Relaxed structures: I4/mmm SrGa4(112) on Pnma TiSi(001)

3 cells of SrGa4(112) on 5 of TiSi(001), with [1-10] along [100]; the film is strained by +4.3% and −2.0% in the plane and −0.4% along its normal. The learned potential PET-MAD placed the film on the substrate, for up to three pairs of terminations. DFT then relaxed up to 6 Å on each side of the interface, with the rest of the substrate held and the rest of the film rigid, and the same atoms of each slab alone.

The interface (60 Ga, 50 Si, 15 Sr and 50 Ti atoms), relaxed in r2SCAN+rVV10:
175
Lattice="0 6.4998 0 -18.1347 0 0 0 0 38.4" pbc="T T F"
Si -15.416 0.216 7.025
Si -11.789 0.216 7.025
Si -8.162 0.216 7.025
Si -4.535 0.216 7.025
Si -0.908 0.216 7.025
Ti -17.23 1.908 7.123
Ti -13.604 1.908 7.123
Ti -9.977 1.908 7.123
Ti -6.35 1.908 7.123
Ti -2.723 1.908 7.123
Si -15.417 3.554 7.949
Si -11.79 3.554 7.949
Si -8.163 3.554 7.949
Si -4.536 3.554 7.949
Si -0.909 3.554 7.949
Ti -17.23 5.382 8.185
Ti -13.603 5.382 8.185
Ti -9.976 5.382 8.185
Ti -6.349 5.382 8.185
Ti -2.722 5.382 8.185
Ti -15.416 1.163 9.473
Ti -11.789 1.163 9.473
Ti -8.162 1.163 9.473
Ti -4.535 1.163 9.473
Ti -0.908 1.163 9.473
Si -17.229 2.981 9.507
Si -13.602 2.981 9.507
Si -9.975 2.981 9.507
Si -6.348 2.981 9.507
Si -2.721 2.981 9.507
Ti -15.415 4.403 10.632
Ti -11.788 4.403 10.632
Ti -8.161 4.403 10.632
Ti -4.534 4.403 10.632
Ti -0.907 4.403 10.632
Si -17.229 6.213 10.584
Si -13.602 6.213 10.584
Si -9.975 6.213 10.584
Si -6.348 6.213 10.584
Si -2.721 6.213 10.584
Ti -17.228 2.107 11.92
Ti -13.601 2.107 11.92
Ti -9.974 2.107 11.92
Ti -6.347 2.107 11.92
Ti -2.72 2.107 11.92
Si -15.415 0.286 12.003
Si -11.787 0.286 12.003
Si -8.161 0.286 12.003
Si -4.534 0.286 12.003
Si -0.907 0.286 12.003
Si -15.415 3.536 13.053
Si -11.787 3.536 13.053
Si -8.161 3.536 13.053
Si -4.534 3.536 13.053
Si -0.907 3.536 13.053
Ti -17.232 5.349 13.132
Ti -13.601 5.347 13.128
Ti -9.974 5.353 13.138
Ti -6.345 5.356 13.122
Ti -2.717 5.36 13.155
Ti -15.412 1.119 14.404
Ti -11.784 1.139 14.422
Ti -0.918 1.142 14.438
Ti -8.151 1.157 14.411
Ti -4.528 1.154 14.426
Si -17.236 2.954 14.493
Si -13.594 2.957 14.495
Si -9.966 2.959 14.523
Si -6.343 2.989 14.459
Si -2.723 2.964 14.534
Si -17.29 6.189 15.546
Si -13.546 6.181 15.538
Si -6.341 6.248 15.515
Ti -15.419 4.352 15.628
Ti -11.75 4.407 15.614
Ti -8.146 4.413 15.646
Ti -4.54 4.432 15.619
Ti -0.935 4.409 15.628
Si -9.958 6.25 15.559
Si -2.73 6.247 15.607
Si -15.42 0.155 16.803
Ti -6.332 2.152 16.792
Ti -17.234 2.114 16.878
Ti -13.599 2.098 16.874
Ti -9.997 2.105 16.965
Ti -2.712 2.128 17.007
Si -11.793 0.273 17.09
Si -4.571 0.323 17.107
Si -0.896 0.298 17.123
Si -8.112 0.374 17.081
Ti -6.394 5.205 17.918
Si -11.81 3.528 18.016
Si -4.583 3.492 18.038
Si -0.878 3.539 18.029
Ti -9.85 5.277 17.994
Si -8.097 3.398 18.1
Si -15.41 3.491 18.066
Ti -2.739 5.307 18.114
Ti -17.212 5.297 18.207
Ti -13.642 5.309 18.205
Ga -15.392 1.201 18.846
Ga -9.826 3.076 19.861
Ga -11.453 5.125 19.978
Ga -9.557 0.439 20.056
Ga -3.086 3.126 20.071
Ga -4.912 5.032 20.058
Sr -6.304 1.731 20.23
Ga -3.138 0.32 20.312
Sr -0.201 1.592 20.295
Sr -12.698 1.753 20.44
Ga -1.033 4.94 20.409
Ga -15.749 3.849 20.462
Ga -7.542 5.051 20.503
Ga -15.599 6.353 20.763
Ga -13.488 5.003 21.207
Ga -9.769 1.814 22.275
Ga -3.696 1.843 22.374
Ga -15.861 1.914 22.354
Ga -7.862 3.538 22.716
Ga -1.759 3.532 22.718
Ga -7.863 0.102 22.785
Ga -1.816 0.072 22.845
Ga -13.908 0.241 23.075
Ga -13.853 3.362 23.107
Sr -17.042 5.019 23.129
Sr -10.832 5.04 23.057
Sr -4.87 5.078 23.116
Ga -5.972 1.836 23.529
Ga -18.068 1.801 23.562
Ga -11.868 1.789 23.636
Ga -14.24 5.065 25.02
Ga -8.195 5.065 25.02
Ga -2.15 5.065 25.02
Sr -15.316 1.817 25.648
Sr -9.271 1.817 25.648
Sr -3.227 1.817 25.648
Ga -12.293 3.426 25.646
Ga -6.248 3.426 25.646
Ga -0.203 3.426 25.646
Ga -12.297 0.202 25.651
Ga -6.252 0.202 25.651
Ga -0.207 0.202 25.651
Ga -16.398 5.064 26.273
Ga -10.354 5.064 26.273
Ga -4.309 5.064 26.273
Ga -12.614 1.816 27.735
Ga -6.569 1.816 27.735
Ga -0.524 1.816 27.735
Sr -13.74 5.069 28.237
Sr -7.695 5.069 28.237
Sr -1.65 5.069 28.237
Ga -16.764 0.113 28.399
Ga -10.719 0.113 28.399
Ga -4.674 0.113 28.399
Ga -16.764 3.521 28.403
Ga -10.719 3.521 28.403
Ga -4.675 3.521 28.403
Ga -14.852 1.815 28.842
Ga -8.807 1.815 28.842
Ga -2.762 1.815 28.842
Ga -17.244 5.073 30.652
Ga -11.199 5.073 30.652
Ga -5.154 5.073 30.652
Ga -15.381 0.396 31.037
Ga -9.336 0.396 31.037
Ga -3.291 0.396 31.037
Ga -15.38 3.249 31.031
Ga -9.335 3.249 31.031
Ga -3.29 3.249 31.031
Sr -12.365 1.824 31.066
Sr -6.32 1.824 31.066
Sr -0.275 1.824 31.066
Ga -13.647 5.073 31.457
Ga -7.602 5.073 31.457
Ga -1.557 5.073 31.457

The strained slab of I4/mmm SrGa4(112) alone (60 Ga and 15 Sr atoms), relaxed in r2SCAN+rVV10:
75
Lattice="0 6.4998 0 -18.1347 0 0 0 0 25.6" pbc="T T F"
Ga -16.965 5.063 6.949
Ga -10.92 5.063 6.949
Ga -4.876 5.063 6.949
Ga -15.219 0.399 7.374
Ga -9.174 0.399 7.374
Ga -3.129 0.399 7.374
Sr -12.203 1.813 7.379
Sr -6.158 1.813 7.379
Sr -0.113 1.813 7.379
Ga -15.218 3.228 7.373
Ga -9.173 3.227 7.373
Ga -3.129 3.228 7.374
Ga -13.348 5.063 7.758
Ga -7.303 5.063 7.758
Ga -1.259 5.063 7.758
Ga -15.755 1.814 9.576
Ga -9.711 1.814 9.576
Ga -3.666 1.814 9.576
Ga -13.832 0.114 10.012
Ga -7.787 0.114 10.012
Ga -1.742 0.114 10.012
Ga -13.831 3.514 10.013
Ga -7.787 3.513 10.013
Ga -1.742 3.513 10.013
Sr -16.879 5.065 10.206
Sr -10.834 5.064 10.206
Sr -4.79 5.064 10.206
Ga -17.985 1.813 10.704
Ga -11.94 1.812 10.704
Ga -5.895 1.812 10.704
Ga -14.205 5.066 12.167
Ga -8.16 5.066 12.167
Ga -2.115 5.066 12.167
Ga -12.261 0.202 12.799
Ga -6.217 0.202 12.799
Ga -0.172 0.202 12.799
Sr -15.281 1.818 12.796
Sr -9.236 1.818 12.796
Sr -3.191 1.818 12.796
Ga -12.257 3.427 12.794
Ga -6.213 3.427 12.794
Ga -0.168 3.427 12.794
Ga -16.363 5.065 13.421
Ga -10.318 5.065 13.421
Ga -4.273 5.065 13.421
Ga -12.579 1.817 14.882
Ga -6.534 1.817 14.882
Ga -0.489 1.817 14.882
Sr -13.704 5.07 15.384
Sr -7.66 5.07 15.384
Sr -1.615 5.07 15.384
Ga -16.728 0.114 15.547
Ga -10.683 0.114 15.547
Ga -4.638 0.114 15.547
Ga -16.729 3.522 15.551
Ga -10.684 3.522 15.551
Ga -4.639 3.522 15.551
Ga -14.817 1.816 15.99
Ga -8.772 1.816 15.99
Ga -2.727 1.816 15.99
Ga -17.208 5.073 17.799
Ga -11.163 5.073 17.799
Ga -5.118 5.073 17.799
Ga -15.346 0.397 18.184
Ga -9.301 0.397 18.184
Ga -3.256 0.397 18.184
Sr -12.329 1.825 18.214
Sr -6.284 1.825 18.214
Sr -0.239 1.825 18.214
Ga -15.345 3.25 18.179
Ga -9.3 3.25 18.179
Ga -3.255 3.25 18.179
Ga -13.612 5.074 18.604
Ga -7.567 5.074 18.604
Ga -1.522 5.074 18.604
